Relaxed crystal structures

NdP3O9 (C2221), relaxed in r2SCAN:
{"group": "C222_1", "cell": {"a": 8.556, "b": 11.214, "c": 7.319}, "sites": [["Nd", "4a", 0.1235, 0, 0], ["P", "4a", 0.7485, 0, 0], ["P", "8c", 0.01, 0.3254, 0.4535], ["O", "4b", 0, 0.3763, 0.25], ["O", "8c", 0.0202, 0.1957, 0.0404], ["O", "8c", 0.1384, 0.3911, 0.9564], ["O", "8c", 0.1531, 0.02, 0.6677], ["O", "8c", 0.1546, 0.3732, 0.5374]]}

TiP3O9 (Cc), relaxed in r2SCAN:
{"group": "Cc", "cell": {"a": 13.355, "b": 19.421, "c": 9.57, "beta": 127.22}, "sites": [["Ti", "4a", 0, 0.0795, 0], ["Ti", "4a", 0.0022, 0.4114, 0.0009], ["Ti", "4a", 0.4797, 0.255, 0.9629], ["P", "4a", 0.1292, 0.1976, 0.3008], ["P", "4a", 0.1304, 0.1368, 0.8103], ["P", "4a", 0.1487, 0.4724, 0.8405], ["P", "4a", 0.2232, 0.3569, 0.7057], ["P", "4a", 0.2535, 0.3115, 0.255], ["P", "4a", 0.2638, 0.0221, 0.773], ["P", "4a", 0.3414, 0.1361, 0.6462], ["P", "4a", 0.3495, 0.1974, 0.1492], ["P", "4a", 0.3617, 0.4679, 0.6779], ["O", "4a", 0.0197, 0.2191, 0.2944], ["O", "4a", 0.0344, 0.1062, 0.8243], ["O", "4a", 0.0537, 0.4626, 0.8741], ["O", "4a", 0.0852, 0.1698, 0.641], ["O", "4a", 0.1005, 0.1652, 0.1389], ["O", "4a", 0.1251, 0.3107, 0.5643], ["O", "4a", 0.1282, 0.4704, 0.2233], ["O", "4a", 0.1329, 0.3341, 0.0882], ["O", "4a", 0.1483, 0.015, 0.1294], ["O", "4a", 0.1588, 0.401, 0.7704], ["O", "4a", 0.2115, 0.1457, 0.4593], ["O", "4a", 0.2148, 0.1907, 0.9634], ["O", "4a", 0.2258, 0.2598, 0.358], ["O", "4a", 0.2322, 0.0797, 0.8582], ["O", "4a", 0.2566, 0.4098, 0.6124], ["O", "4a", 0.2838, 0.4768, 0.0249], ["O", "4a", 0.3203, 0.0613, 0.6893], ["O", "4a", 0.3323, 0.2688, 0.2123], ["O", "4a", 0.3394, 0.3248, 0.8612], ["O", "4a", 0.3415, 0.3649, 0.3827], ["O", "4a", 0.3557, 0.186, 0.7749], ["O", "4a", 0.3678, 0.0175, 0.4253], ["O", "4a", 0.3705, 0.1414, 0.2704], ["O", "4a", 0.3954, 0.4971, 0.8453], ["O", "4a", 0.4456, 0.1336, 0.6295], ["O", "4a", 0.4484, 0.2093, 0.1254], ["O", "4a", 0.467, 0.4417, 0.6795]]}
